Relaxed point defects in YTa7O19 (P-6c2)

Each is one defect in a periodic cell, named by the atoms that it adds and removes. Nearby atoms may have rearranged, and its site needn't be the most stable one. Unless it was free, the lattice is the bulk crystal's, which may come from another functional.

Zr in place of one Y atom (O114Ta42Y5Zr, charge +1), loosely relaxed in r2SCAN:
162
Lattice="9.3167 5.379 0 0 10.758 0 0 0 19.904" pbc="T T T"
Ta 6.26 3.615 0.029
Y 3.104 5.381 0.01
Ta 9.315 8.908 0.028
Ta 3.056 8.995 0.03
O 1.645 3.818 1.09
O 5.186 4.897 1.09
O 8.787 7.221 1.063
O 2.481 7.421 1.087
O 4.684 9.261 1.095
O 8.268 10.18 1.099
O 1.863 10.298 1.064
O 5.682 12.829 1.096
O 7.983 14.755 1.065
O 3.103 5.379 2.55
O 6.208 10.754 2.566
O 0.004 10.756 2.823
O 1.627 1.818 3.046
O 3.907 3.163 3.041
O 0.787 5.784 3.041
O 6.938 5.873 3.046
O 4.62 7.18 3.044
O 0.742 8.421 3.044
O 6.952 8.494 3.007
O 3.889 11.238 3.007
O 7.778 12.53 3.011
Ta 1.986 3.752 3.099
Ta 5.083 5.231 3.098
Ta 8.42 7.149 3.102
Ta 2.246 7.167 3.097
Ta 5.078 9.12 3.094
Ta 8.196 10.599 3.093
Ta 1.991 10.662 3.099
Ta 5.364 12.559 3.095
Ta 8.231 14.478 3.101
O 9.306 8.927 3.242
O 3.077 8.989 3.234
O 6.244 14.35 3.245
O 2.059 4.057 4.973
O 4.779 5.136 4.973
O 2.478 6.948 4.971
O 8.664 6.964 4.979
O 5.151 9.439 4.961
O 1.706 10.529 4.977
O 7.884 10.5 4.963
O 5.595 12.33 4.962
O 8.269 14.781 4.979
O 0 3.583 6.657
O 6.21 3.585 6.655
O 3.104 8.963 6.656
O 1.569 1.796 6.909
O 3.87 3.115 6.903
Ta 1.988 3.735 6.86
Ta 5.095 5.239 6.861
O 0.769 5.838 6.899
O 6.979 5.839 6.912
Ta 2.24 7.172 6.858
O 4.672 7.174 6.898
Ta 8.445 7.173 6.861
O 0.764 8.491 6.914
O 6.972 8.499 6.902
Ta 5.089 9.115 6.855
Ta 1.994 10.623 6.862
Ta 8.201 10.613 6.856
O 3.882 11.216 6.901
O 7.774 12.547 6.899
Ta 5.35 12.554 6.855
Ta 8.201 14.487 6.861
O 3.105 5.378 7.341
O 6.211 10.757 7.332
O 0 -0.001 7.355
O 1.636 3.868 8.847
O 5.149 4.867 8.848
O 2.532 7.406 8.847
O 4.748 9.237 8.843
O 8.26 10.255 8.844
O 5.626 12.784 8.844
O 8.729 7.415 8.851
O 2.058 10.252 8.851
O 7.846 14.611 8.851
Ta 3.113 8.963 9.95
Ta 9.313 8.974 9.949
Y 0 10.757 9.94
Ta 6.205 14.337 9.949
Y 3.105 5.38 9.964
Y 6.21 10.758 9.963
O 0.59 2.035 11.058
O 4.575 3.859 11.075
O 1.056 4.862 11.075
O 7.26 4.871 11.059
O 3.683 7.413 11.076
O 1.464 9.226 11.057
O 7.681 9.24 11.066
O 4.163 10.239 11.067
O 6.786 12.791 11.068
O 0.001 0 12.551
O 3.106 5.38 12.58
O 6.211 10.758 12.56
Ta 0.878 1.79 13.024
O 2.338 3.132 13.015
Ta 7.325 5.24 13.026
O 5.442 5.85 13.012
O 1.539 7.165 13.013
O 7.738 7.174 12.987
O 5.432 8.512 13.017
Ta 1.11 9.093 13.025
O 2.351 11.238 12.987
O 8.551 11.217 13.012
O 4.653 12.554 13.015
O 8.548 13.872 12.991
Ta 4.232 3.73 13.06
Ta 1.119 5.219 13.061
Ta 3.963 7.176 13.061
Ta 7.327 9.106 13.054
Ta 4.228 10.609 13.055
Ta 7.075 12.546 13.054
O 0.001 3.577 13.276
O 6.22 3.593 13.276
O 3.097 8.972 13.274
O 0.623 1.536 14.919
O 7.676 5.153 14.92
O 1.021 9.443 14.921
O 7.245 9.436 14.939
O 4.552 10.524 14.94
O 6.833 12.312 14.939
O 4.153 4.06 14.951
O 1.443 5.134 14.951
O 3.721 6.948 14.952
O 0.01 3.566 16.616
O 6.226 3.607 16.618
O 3.082 8.972 16.623
Ta 0.901 1.786 16.762
Ta 4.236 3.731 16.822
Ta 1.116 5.216 16.821
Ta 7.32 5.263 16.763
Ta 3.967 7.184 16.823
O 7.728 7.181 16.834
Ta 1.093 9.071 16.766
Ta 7.337 9.12 16.815
Ta 4.233 10.599 16.815
O 2.368 11.256 16.834
Ta 7.06 12.548 16.816
O 8.547 13.859 16.831
O 2.347 3.125 16.882
O 5.45 5.867 16.882
O 1.519 7.162 16.885
O 5.421 8.537 16.876
O 8.533 11.188 16.877
O 4.684 12.556 16.878
O 3.107 5.383 17.342
O 0.003 10.758 17.317
O 6.21 10.759 17.363
O 0.568 1.893 18.809
O 4.657 3.891 18.797
O 1.04 4.779 18.799
O 7.394 4.928 18.809
O 3.622 7.47 18.797
O 7.685 9.179 18.809
O 1.354 9.32 18.809
O 4.105 10.272 18.811
O 6.84 12.827 18.809
Zr 9.313 5.378 19.674
Y 6.211 10.757 19.881

Zr in place of one Y atom (O114Ta42Y5Zr, charge +1), relaxed in HSE06:
162
Lattice="9.3167 5.379 0 0 10.758 0 0 0 19.904" pbc="T T T"
Ta -0.001 3.53 0.029
Ta 6.26 3.613 0.028
Y 3.104 5.38 0.012
Ta 3.058 8.994 0.029
O 1.636 3.83 1.096
O 5.181 4.881 1.097
O 8.799 7.222 1.069
O 2.497 7.424 1.094
O 4.675 9.27 1.099
O 8.264 10.169 1.102
O 1.858 10.286 1.071
O 5.693 12.831 1.099
O 7.977 14.765 1.07
O 3.104 5.38 2.573
O 6.209 10.753 2.585
O 0.004 10.756 2.847
O 3.908 3.164 3.049
O 0.788 5.78 3.05
O 0.736 8.411 3.049
O 6.95 8.496 3.014
O 3.894 11.237 3.013
O 7.774 12.526 3.019
O 1.634 1.818 3.053
Ta 1.985 3.75 3.1
Ta 5.086 5.231 3.1
O 6.935 5.878 3.052
Ta 2.246 7.17 3.099
O 4.618 7.181 3.053
Ta 8.415 7.152 3.104
Ta 5.074 9.12 3.096
Ta 8.199 10.597 3.095
Ta 1.997 10.669 3.102
Ta 5.366 12.563 3.097
Ta 8.233 14.472 3.103
O 9.306 8.925 3.235
O 3.074 8.991 3.228
O 6.247 14.352 3.237
O 2.049 4.038 4.975
O 4.8 5.136 4.975
O 2.466 6.966 4.973
O 8.651 6.981 4.981
O 5.14 9.421 4.963
O 1.728 10.531 4.979
O 7.905 10.499 4.964
O 5.583 12.348 4.964
O 8.259 14.762 4.981
O 0 3.583 6.671
O 6.21 3.585 6.67
O 3.103 8.963 6.671
O 1.569 1.794 6.909
O 3.868 3.11 6.901
Ta 1.987 3.732 6.859
Ta 5.099 5.241 6.86
O 0.768 5.838 6.899
O 6.979 5.839 6.912
Ta 2.238 7.175 6.858
O 4.673 7.174 6.897
Ta 8.442 7.176 6.861
O 0.761 8.487 6.913
O 6.969 8.496 6.904
Ta 5.087 9.114 6.855
Ta 1.998 10.625 6.861
Ta 8.204 10.614 6.855
O 3.882 11.216 6.905
O 7.774 12.546 6.901
Ta 5.348 12.557 6.855
Ta 8.2 14.484 6.86
O 3.105 5.378 7.321
O 0 10.756 7.333
O 6.211 10.756 7.314
O 1.63 3.878 8.844
O 5.142 4.851 8.843
O 2.545 7.406 8.845
O 8.742 7.415 8.848
O 4.741 9.246 8.84
O 2.051 10.238 8.847
O 8.253 10.24 8.839
O 5.639 12.785 8.841
O 7.839 14.62 8.847
Y 0 -0.001 9.938
Ta 3.114 8.963 9.949
Ta 9.314 8.973 9.949
Ta 6.206 14.337 9.949
Y 3.105 5.38 9.964
Y 6.21 10.758 9.963
O 0.579 2.035 11.062
O 4.584 3.873 11.078
O 1.061 4.851 11.076
O 7.266 4.861 11.062
O 3.672 7.414 11.078
O 1.472 9.24 11.063
O 7.69 9.254 11.07
O 4.169 10.229 11.069
O 6.774 12.792 11.07
O 0.001 0 12.571
O 3.106 5.38 12.597
O 6.211 10.758 12.577
Ta 0.882 1.792 13.025
O 2.339 3.134 13.014
Ta 7.322 5.242 13.025
O 5.442 5.854 13.012
O 1.539 7.165 13.01
O 7.734 7.175 12.988
O 5.432 8.513 13.017
Ta 1.109 9.088 13.026
O 2.355 11.244 12.989
O 8.552 11.22 13.014
O 4.654 12.555 13.013
O 8.549 13.871 12.993
Ta 4.233 3.728 13.06
Ta 1.116 5.218 13.061
Ta 3.963 7.178 13.061
Ta 7.328 9.103 13.054
Ta 4.226 10.609 13.055
Ta 7.076 12.548 13.055
O 0.001 3.577 13.26
O 6.22 3.594 13.26
O 3.096 8.972 13.258
O 0.636 1.554 14.918
O 4.165 4.041 14.949
O 1.42 5.135 14.949
O 7.653 5.157 14.918
O 1.031 9.422 14.92
O 7.256 9.417 14.936
O 4.53 10.525 14.937
O 6.843 12.331 14.937
O 3.731 6.966 14.95
O 0.01 3.564 16.625
O 6.227 3.609 16.628
O 3.079 8.973 16.632
Ta 0.902 1.784 16.763
Ta 4.237 3.728 16.82
Ta 1.113 5.214 16.819
Ta 7.32 5.265 16.763
Ta 3.967 7.185 16.821
O 7.723 7.182 16.83
Ta 1.09 9.069 16.766
Ta 7.338 9.116 16.813
Ta 4.229 10.599 16.813
O 2.372 11.262 16.829
Ta 7.061 12.55 16.813
O 8.548 13.855 16.826
O 2.347 3.127 16.872
O 5.45 5.869 16.875
O 1.518 7.161 16.878
O 5.419 8.538 16.866
O 8.534 11.189 16.868
O 4.685 12.557 16.87
O 3.107 5.383 17.322
O 0.003 10.758 17.292
O 6.209 10.759 17.34
O 0.552 1.889 18.806
O 4.662 3.898 18.793
O 1.043 4.772 18.795
O 7.409 4.912 18.807
O 3.612 7.47 18.793
O 7.695 9.193 18.802
O 1.358 9.336 18.805
O 4.113 10.257 18.804
O 6.824 12.827 18.802
Zr 0 0.002 19.674
Y 6.209 10.757 19.879

Zr in place of one Y atom (O114Ta42Y5Zr, atomic moments summing to 0.8 μB), relaxed in HSE06:
162
Lattice="9.3167 5.379 0 0 10.758 0 0 0 19.904" pbc="T T T"
Ta 0.019 3.566 0.001
Ta 3.053 8.999 0.012
Ta 6.224 14.336 0.025
O 1.642 3.853 1.099
O 5.157 4.862 1.105
O 8.79 7.284 1.066
O 2.516 7.424 1.103
O 4.7 9.259 1.109
O 8.257 10.193 1.107
O 1.993 10.286 1.106
O 5.654 12.794 1.11
O 7.87 14.662 1.107
O 3.103 5.379 2.591
O 6.21 10.743 2.61
O 0.004 10.745 2.748
O 1.637 1.812 3.046
O 6.935 5.868 3.039
O 0.728 8.397 3.037
O 6.959 8.493 3.018
O 7.753 12.514 3.044
O 3.906 3.157 3.059
Ta 1.986 3.749 3.096
Ta 5.083 5.217 3.099
O 0.785 5.776 3.057
Ta 8.41 7.144 3.087
Ta 2.245 7.167 3.095
O 4.626 7.172 3.058
Ta 5.066 9.111 3.09
Ta 8.198 10.579 3.093
Ta 2.011 10.671 3.079
O 3.906 11.224 3.051
Ta 5.378 12.555 3.108
Ta 8.229 14.455 3.081
O 9.311 8.916 3.245
O 3.075 8.979 3.269
O 6.237 14.345 3.28
O 2.05 4.036 4.976
O 4.793 5.139 4.98
O 2.461 6.955 4.976
O 8.655 6.966 4.966
O 5.153 9.41 4.97
O 1.708 10.526 4.972
O 7.904 10.491 4.971
O 5.583 12.333 4.983
O 8.263 14.769 4.973
O -0.001 3.581 6.666
O 6.206 3.582 6.67
O 3.103 8.958 6.665
Ta 8.449 7.174 6.849
Ta 1.991 10.616 6.842
Ta 8.196 14.487 6.843
O 1.563 1.791 6.898
O 3.863 3.105 6.905
Ta 1.985 3.729 6.857
Ta 5.099 5.242 6.859
O 0.768 5.834 6.903
O 6.981 5.836 6.9
Ta 2.236 7.173 6.856
O 4.673 7.172 6.903
O 0.761 8.487 6.904
O 6.972 8.49 6.904
Ta 5.089 9.112 6.853
Ta 8.203 10.615 6.855
O 3.878 11.21 6.903
O 7.775 12.545 6.898
Ta 5.343 12.552 6.862
O 3.104 5.375 7.323
O 6.21 10.753 7.326
O 9.315 16.133 7.319
O 1.631 3.868 8.842
O 5.147 4.856 8.843
O 2.537 7.407 8.844
O 8.746 7.407 8.84
O 4.735 9.246 8.842
O 2.04 10.233 8.84
O 8.255 10.233 8.838
O 5.641 12.786 8.846
O 7.841 14.626 8.842
Ta 9.315 8.962 9.95
Y 0.002 10.754 9.946
Y 3.107 5.382 9.964
Ta 3.102 8.968 9.951
Y 6.209 10.755 9.96
Ta 6.217 14.344 9.952
O 0.572 2.031 11.066
O 4.587 3.875 11.071
O 1.061 4.853 11.065
O 7.275 4.859 11.069
O 3.672 7.417 11.072
O 7.688 9.249 11.064
O 1.472 9.251 11.072
O 4.164 10.237 11.064
O 6.784 12.795 11.067
O 0.002 0.003 12.591
O 3.107 5.384 12.579
O 6.212 10.761 12.569
Ta 0.879 1.795 13.047
O 2.338 3.139 13.01
Ta 7.325 5.242 13.049
O 5.444 5.854 13.009
O 1.543 7.171 13.009
O 7.736 7.177 12.998
O 5.432 8.517 13.008
O 2.356 11.247 12.997
O 8.553 11.225 13.004
O 4.655 12.557 13.008
O 8.549 13.876 13.006
Ta 4.232 3.731 13.056
Ta 1.118 5.225 13.051
Ta 3.965 7.179 13.059
Ta 1.111 9.097 13.056
Ta 7.328 9.105 13.052
Ta 4.226 10.612 13.052
Ta 7.077 12.551 13.054
O 0.001 3.584 13.252
O 6.22 3.594 13.253
O 3.1 8.975 13.255
O 0.641 1.571 14.926
O 4.167 4.05 14.935
O 1.428 5.147 14.93
O 7.64 5.158 14.934
O 3.74 6.967 14.941
O 1.037 9.422 14.936
O 7.255 9.423 14.927
O 4.531 10.529 14.931
O 6.844 12.333 14.932
O 0.012 3.579 16.604
O 6.229 3.609 16.622
O 3.086 8.978 16.623
Ta 0.908 1.794 16.795
O 2.349 3.146 16.849
Ta 4.242 3.735 16.815
Ta 1.122 5.22 16.805
Ta 7.326 5.269 16.8
Ta 3.972 7.193 16.822
O 7.729 7.192 16.839
Ta 1.095 9.074 16.81
Ta 7.344 9.122 16.81
Ta 4.232 10.604 16.811
O 2.375 11.269 16.845
Ta 7.064 12.554 16.812
O 8.55 13.861 16.844
O 5.453 5.871 16.882
O 1.529 7.163 16.863
O 5.427 8.538 16.855
O 8.539 11.201 16.854
O 4.68 12.56 16.856
O 0.004 0.011 17.308
O 3.112 5.388 17.293
O 6.21 10.762 17.311
O 0.588 2.019 18.778
O 4.613 3.886 18.79
O 1.054 4.835 18.791
O 7.344 4.862 18.809
O 3.64 7.444 18.79
O 7.693 9.229 18.795
O 1.403 9.27 18.803
O 4.137 10.247 18.798
O 6.795 12.798 18.799
Zr 9.225 5.438 19.741
Y 3.111 5.393 19.901
Y 6.204 10.743 19.897

One interstitial Cl atom (ClO114Ta42Y6, charge -1), loosely relaxed in r2SCAN:
163
Lattice="9.3167 5.379 0 0 10.758 0 0 0 19.904" pbc="T T T"
Ta 6.276 3.64 0.011
Y 3.107 5.302 0.004
Ta 3.094 8.893 0.003
Ta 9.253 8.999 0.002
Y 5.97 10.891 0.006
O 1.571 3.906 1.134
O 5.173 4.863 1.129
O 2.538 7.339 1.112
O 8.744 7.418 1.128
O 4.676 9.262 1.137
O 8.223 10.264 1.118
O 7.914 14.687 1.136
O 1.946 10.031 1.207
O 5.895 12.889 1.227
O 3.119 5.354 2.625
O 6.185 10.772 2.618
O 0.003 0.009 2.697
O 1.59 1.794 3.043
O 3.885 3.109 3.055
Ta 1.977 3.726 3.088
Ta 5.107 5.248 3.113
O 0.776 5.808 3.06
O 6.956 5.892 3.054
Ta 2.248 7.147 3.11
O 4.657 7.181 3.059
Ta 8.439 7.179 3.107
O 0.755 8.437 3.1
O 6.969 8.53 3.055
Ta 5.071 9.135 3.118
Ta 2.004 10.612 3.109
Ta 8.186 10.605 3.091
O 3.887 11.196 3.096
O 7.797 12.54 3.118
Ta 5.358 12.579 3.121
Ta 8.226 14.468 3.116
O 9.309 8.957 3.337
O 6.239 3.61 3.375
O 3.094 8.943 3.363
O 2.071 4.041 4.982
O 4.767 5.15 4.995
O 2.485 6.904 4.994
O 8.685 6.943 4.993
O 5.181 9.441 4.999
O 1.663 10.513 4.998
O 7.868 10.506 4.991
O 5.602 12.317 4.998
O 8.297 14.835 5.001
O 0.003 3.577 6.671
O 3.107 8.957 6.661
O 6.218 14.342 6.664
O 1.577 1.792 6.916
O 3.879 3.115 6.919
Ta 1.992 3.734 6.855
Ta 5.098 5.234 6.867
O 0.774 5.826 6.913
O 6.981 5.839 6.923
Ta 2.243 7.164 6.862
O 4.673 7.171 6.923
Ta 8.451 7.166 6.864
O 0.767 8.48 6.926
O 6.979 8.494 6.924
Ta 5.094 9.11 6.871
Ta 1.996 10.619 6.863
Ta 8.2 10.608 6.855
O 3.885 11.21 6.922
Ta 5.356 12.549 6.868
O 7.777 12.547 6.92
Ta 8.208 14.486 6.862
O 3.109 5.372 7.364
O 0.006 10.754 7.366
O 6.215 10.752 7.367
O 1.644 3.848 8.853
O 5.164 4.873 8.858
O 2.523 7.4 8.855
O 8.732 7.404 8.857
O 4.752 9.228 8.858
O 2.06 10.247 8.854
O 8.269 10.25 8.855
O 5.629 12.787 8.858
O 7.856 14.612 8.854
Ta 0.004 3.583 9.955
Y 3.107 5.369 9.957
Ta 3.109 8.955 9.956
Y 0.005 10.758 9.951
Y 6.223 10.751 9.959
Ta 6.217 14.342 9.957
O 0.593 2.028 11.06
O 4.575 3.845 11.06
O 1.059 4.868 11.057
O 7.273 4.87 11.057
O 3.694 7.403 11.06
O 1.468 9.226 11.056
O 7.679 9.227 11.061
O 4.163 10.241 11.06
O 6.806 12.785 11.058
O 3.11 5.371 12.546
O 0.007 10.756 12.547
O 6.218 10.753 12.547
O 2.339 3.121 12.999
Ta 1.127 5.225 13.05
Ta 7.339 5.226 13.049
O 5.453 5.839 12.991
O 1.547 7.167 12.992
O 7.754 7.167 12.998
O 5.442 8.498 12.997
Ta 1.122 9.1 13.043
Ta 4.234 10.603 13.049
O 2.349 11.22 12.992
O 8.564 11.228 12.99
O 4.651 12.545 12.995
Ta 7.085 12.542 13.047
O 8.55 13.882 12.99
Ta 0.872 1.785 13.053
Ta 4.228 3.721 13.054
Ta 3.973 7.16 13.055
Ta 7.33 9.099 13.058
O 0.005 3.583 13.244
O 6.22 14.341 13.25
O 3.111 8.96 13.258
O 0.636 1.562 14.927
O 4.15 4.046 14.924
O 1.441 5.139 14.923
O 7.682 5.143 14.917
O 3.722 6.892 14.916
O 1.029 9.439 14.913
O 7.262 9.448 14.921
O 4.566 10.505 14.917
O 6.847 12.314 14.92
O 3.115 8.93 16.52
O 9.308 8.976 16.577
O 6.23 14.345 16.565
Ta 0.864 1.806 16.818
Ta 4.242 3.715 16.813
Ta 1.113 5.232 16.807
Ta 7.361 5.215 16.802
O 5.468 5.832 16.838
Ta 3.986 7.143 16.802
O 7.776 7.158 16.841
O 5.473 8.435 16.773
Ta 1.137 9.103 16.792
Ta 7.313 9.086 16.816
Ta 4.208 10.596 16.791
O 2.346 11.202 16.847
Ta 7.077 12.546 16.806
O 4.65 12.55 16.832
O 2.339 3.108 16.867
O 1.526 7.169 16.857
O 8.559 11.253 16.866
O 8.547 13.906 16.854
O 3.098 5.356 17.257
O 0.031 10.758 17.289
O 6.198 10.763 17.264
O 4.267 9.895 18.65
O 4.682 3.984 18.75
O 0.493 2.066 18.771
O 1.043 4.856 18.79
O 7.338 4.898 18.805
O 3.648 7.317 18.787
O 1.502 9.251 18.778
O 7.639 9.251 18.782
O 6.757 12.83 18.78
Y 0.082 10.798 19.901
Cl 3.428 12.266 19.892

One interstitial Cl atom (ClO114Ta42Y6, charge +1), loosely relaxed in r2SCAN:
163
Lattice="9.3167 5.379 0 0 10.758 0 0 0 19.904" pbc="T T T"
Ta 0.029 3.582 0.002
Y 3.098 5.362 0.043
Y 0.064 10.779 0.031
Cl 3.821 12.495 0.447
O 5.157 4.861 1.124
O 2.519 7.349 1.12
O 8.746 7.419 1.107
O 4.75 9.2 1.089
O 2.073 10.204 1.107
O 8.266 10.24 1.085
O 5.366 12.813 1.065
O 7.808 14.576 1.092
O 1.635 3.867 1.152
O 6.19 10.77 2.542
O 9.31 16.114 2.56
O 3.107 5.346 2.664
O 1.511 1.721 3.048
O 0.648 5.931 3.02
O 4.819 7.192 3.024
O 7.038 8.567 3.045
O 7.643 12.554 3.041
Ta 2.056 3.625 3.121
Ta 5.124 5.318 3.104
O 7.045 5.795 3.058
Ta 2.129 7.125 3.099
Ta 8.516 7.184 3.105
O 0.74 8.542 3.053
Ta 5.082 9.142 3.099
Ta 1.978 10.513 3.112
Ta 8.159 10.561 3.09
O 3.906 11.103 3.137
Ta 8.134 14.526 3.108
O 3.833 2.934 3.152
O 0.046 3.596 3.322
O 6.148 3.581 3.265
O 3.104 8.875 3.285
Ta 5.4 12.497 3.274
O 2.068 4.052 4.974
O 4.794 5.132 4.972
O 2.461 6.913 4.96
O 8.685 6.917 4.98
O 5.194 9.41 4.981
O 1.64 10.484 4.98
O 7.866 10.543 4.978
O 8.242 14.784 4.981
O 5.6 12.261 5.074
O 3.114 8.954 6.638
O 9.291 8.964 6.635
O 6.192 14.302 6.67
Ta 2.256 7.164 6.847
O 1.512 1.781 6.892
O 3.822 3.087 6.937
Ta 1.946 3.745 6.854
Ta 5.104 5.229 6.859
O 0.787 5.813 6.902
O 6.983 5.813 6.908
O 4.663 7.157 6.903
Ta 8.46 7.161 6.866
O 0.783 8.511 6.901
O 6.965 8.463 6.921
Ta 5.105 9.094 6.868
Ta 1.959 10.586 6.865
Ta 8.195 10.632 6.865
O 3.837 11.21 6.937
Ta 8.189 14.473 6.878
Ta 5.265 12.549 6.97
O 7.838 12.548 6.952
O 3.109 5.364 7.331
O 6.203 10.753 7.366
O 9.3 16.117 7.376
O 1.636 3.853 8.844
O 5.153 4.853 8.843
O 2.521 7.397 8.839
O 4.746 9.216 8.849
O 2.05 10.238 8.849
O 8.268 10.242 8.845
O 8.735 7.408 8.85
O 5.593 12.768 8.892
O 7.84 14.597 8.856
Y 0.019 10.76 9.944
Ta 0.008 3.585 9.953
Ta 6.213 3.595 9.974
Y 3.1 5.376 9.955
Ta 3.105 8.946 9.952
Y 6.218 10.73 9.972
O 7.265 4.893 11.042
O 0.6 2.027 11.054
O 4.574 3.863 11.066
O 1.059 4.866 11.062
O 3.685 7.401 11.059
O 1.469 9.226 11.06
O 7.679 9.226 11.055
O 4.163 10.236 11.054
O 6.806 12.8 11.063
O 0.006 10.759 12.548
O 6.217 10.762 12.535
O 3.108 5.379 12.571
Ta 0.889 1.786 13.036
O 2.347 3.129 13.007
Ta 7.325 5.252 13.008
O 5.45 5.856 12.981
O 1.542 7.166 13.002
O 7.74 7.178 12.989
O 5.436 8.52 12.997
Ta 1.106 9.089 13.04
Ta 7.334 9.11 13.035
Ta 4.232 10.603 13.035
O 2.365 11.242 12.981
O 8.546 11.216 13.004
Ta 7.074 12.549 13.048
O 4.673 12.553 13.004
O 8.548 13.868 12.98
Ta 4.232 3.728 13.051
Ta 1.122 5.223 13.057
Ta 3.965 7.176 13.055
O 0.008 3.577 13.249
O 6.225 3.601 13.253
O 3.1 8.97 13.265
O 0.667 1.553 14.923
O 4.164 4.041 14.933
O 1.423 5.158 14.938
O 7.689 5.151 14.892
O 3.76 6.925 14.927
O 1.018 9.429 14.922
O 7.276 9.463 14.915
O 4.574 10.515 14.915
O 6.848 12.355 14.951
O 0.074 3.617 16.62
O 3.111 8.892 16.569
O 6.181 3.644 16.66
Ta 7.404 5.231 16.735
Ta 0.846 1.777 16.802
Ta 4.165 3.664 16.796
Ta 1.103 5.326 16.812
O 5.598 5.987 16.832
Ta 4.103 7.154 16.796
O 7.88 7.202 16.808
O 5.483 8.582 16.815
Ta 1.137 9.135 16.803
Ta 7.405 9.168 16.784
Ta 4.24 10.534 16.786
Ta 7.011 12.586 16.823
O 2.392 2.984 16.895
O 1.364 7.207 16.886
O 2.337 11.136 16.853
O 8.477 11.189 16.876
O 4.714 12.512 16.865
O 8.482 13.964 16.871
O 3.113 5.391 17.155
O 0.021 10.76 17.34
O 6.218 10.769 17.375
O 4.59 4.014 18.738
O 4.169 10.083 18.739
O 0.658 2.018 18.83
O 1.102 4.865 18.789
O 7.285 5.042 18.818
O 3.688 7.335 18.771
O 1.473 9.206 18.807
O 7.697 9.185 18.799
O 6.761 12.854 18.868
Ta 6.284 3.773 19.783
Y 6.222 10.629 19.823
Ta 3.103 8.892 19.893

One interstitial Cl atom (ClO114Ta42Y6, atomic moments summing to 0.8 μB), loosely relaxed in r2SCAN:
163
Lattice="9.3167 5.379 0 0 10.758 0 0 0 19.904" pbc="T T T"
Y 0.025 0.017 0
Ta 6.264 3.626 0.01
Ta 9.298 8.975 0.007
Y 6.176 10.811 0.031
Ta 3.048 8.868 0.058
O 1.632 3.854 1.109
O 5.169 4.863 1.123
O 2.487 7.334 1.113
O 8.745 7.406 1.124
O 4.686 9.24 1.113
O 8.257 10.259 1.116
O 7.897 14.662 1.137
O 1.945 10.087 1.191
O 5.826 12.87 1.204
O 3.114 5.357 2.619
O 6.198 10.757 2.589
O 9.314 5.377 2.694
O 1.606 1.788 3.038
O 3.891 3.107 3.039
Ta 1.988 3.725 3.101
Ta 5.103 5.236 3.112
O 0.779 5.794 3.068
O 6.949 5.885 3.051
Ta 2.246 7.138 3.142
O 4.647 7.176 3.053
Ta 8.432 7.167 3.11
O 0.752 8.428 3.1
O 6.972 8.526 3.05
Ta 5.07 9.126 3.108
Ta 1.995 10.617 3.125
Ta 8.19 10.588 3.109
O 3.892 11.192 3.06
O 7.782 12.527 3.106
Ta 5.367 12.563 3.124
Ta 8.223 14.457 3.124
O 0.002 3.564 3.315
O 3.088 8.944 3.332
O 6.236 3.6 3.369
O 2.078 4.035 4.983
O 4.762 5.148 4.991
O 2.485 6.903 5.004
O 8.686 6.942 4.99
O 5.17 9.432 4.986
O 1.664 10.509 4.999
O 7.866 10.497 4.991
O 5.597 12.3 4.997
O 8.297 14.83 4.999
O 0.002 3.577 6.665
O 3.102 8.955 6.662
O 6.214 14.339 6.655
O 1.574 1.791 6.918
O 3.875 3.112 6.918
Ta 1.989 3.731 6.865
Ta 5.096 5.235 6.867
O 0.772 5.825 6.915
O 6.979 5.836 6.919
Ta 2.236 7.166 6.881
O 4.671 7.17 6.923
Ta 8.449 7.166 6.866
O 0.762 8.478 6.931
O 6.975 8.492 6.92
Ta 5.092 9.108 6.867
Ta 1.995 10.619 6.873
Ta 8.199 10.609 6.865
O 3.881 11.209 6.919
Ta 5.35 12.549 6.871
O 7.776 12.545 6.918
Ta 8.201 14.486 6.866
O 3.106 5.371 7.367
O 6.211 10.75 7.367
O 0.002 10.753 7.365
O 1.643 3.849 8.856
O 5.161 4.868 8.856
O 2.513 7.398 8.862
O 8.732 7.406 8.856
O 4.744 9.225 8.854
O 2.055 10.245 8.855
O 8.268 10.25 8.855
O 5.63 12.786 8.855
O 7.852 14.612 8.855
Y 0.001 0.001 9.955
Ta 0.003 3.583 9.959
Y 3.107 5.365 9.964
Ta 3.105 8.953 9.952
Y 6.225 10.755 9.951
Ta 6.216 14.343 9.957
O 4.162 10.252 11.048
O 0.59 2.03 11.063
O 4.573 3.85 11.064
O 1.057 4.866 11.064
O 7.268 4.871 11.061
O 3.693 7.409 11.063
O 1.47 9.233 11.061
O 7.68 9.23 11.063
O 6.802 12.789 11.06
O 6.216 10.759 12.545
O 0.004 0.001 12.555
O 3.109 5.379 12.552
O 2.335 3.129 13.008
Ta 4.225 3.727 13.05
Ta 7.334 5.232 13.047
O 5.452 5.848 12.994
O 1.544 7.171 13
O 7.753 7.173 13
O 5.442 8.503 12.99
Ta 1.117 9.101 13.044
Ta 4.223 10.613 13.01
O 2.347 11.232 12.989
O 8.559 11.228 12.998
Ta 7.084 12.547 13.046
O 4.647 12.551 12.994
O 8.548 13.883 12.993
Ta 0.865 1.793 13.05
Ta 1.125 5.229 13.054
Ta 3.975 7.169 13.052
Ta 7.327 9.106 13.054
O 0.002 3.588 13.257
O 3.11 8.969 13.257
O 6.216 14.346 13.259
O 0.627 1.565 14.929
O 4.149 4.073 14.925
O 1.445 5.147 14.932
O 7.67 5.151 14.926
O 3.736 6.921 14.927
O 1.032 9.441 14.919
O 7.25 9.44 14.931
O 4.584 10.5 14.893
O 6.851 12.32 14.925
O 0.002 3.601 16.595
O 6.226 3.602 16.597
O 3.116 8.954 16.551
Ta 4.229 10.616 16.728
Ta 0.872 1.807 16.807
Ta 4.238 3.735 16.801
Ta 1.117 5.245 16.81
Ta 7.356 5.235 16.801
Ta 3.983 7.165 16.806
O 5.45 8.496 16.846
Ta 1.133 9.115 16.796
Ta 7.327 9.111 16.817
O 2.353 11.215 16.821
O 4.661 12.561 16.777
Ta 7.076 12.559 16.805
O 2.348 3.116 16.871
O 5.463 5.854 16.856
O 1.53 7.18 16.863
O 7.762 7.179 16.857
O 8.551 11.242 16.871
O 8.548 13.908 16.857
O 3.104 5.377 17.283
O 0.024 10.769 17.296
O 6.197 10.773 17.291
O 4.202 10.028 18.706
O 0.539 2.052 18.784
O 4.628 3.914 18.779
O 1.054 4.863 18.798
O 7.314 4.895 18.808
O 3.667 7.37 18.801
O 1.493 9.25 18.787
O 7.662 9.257 18.801
O 6.781 12.813 18.794
Cl 3.543 12.056 19.645
Y 3.112 5.332 19.899
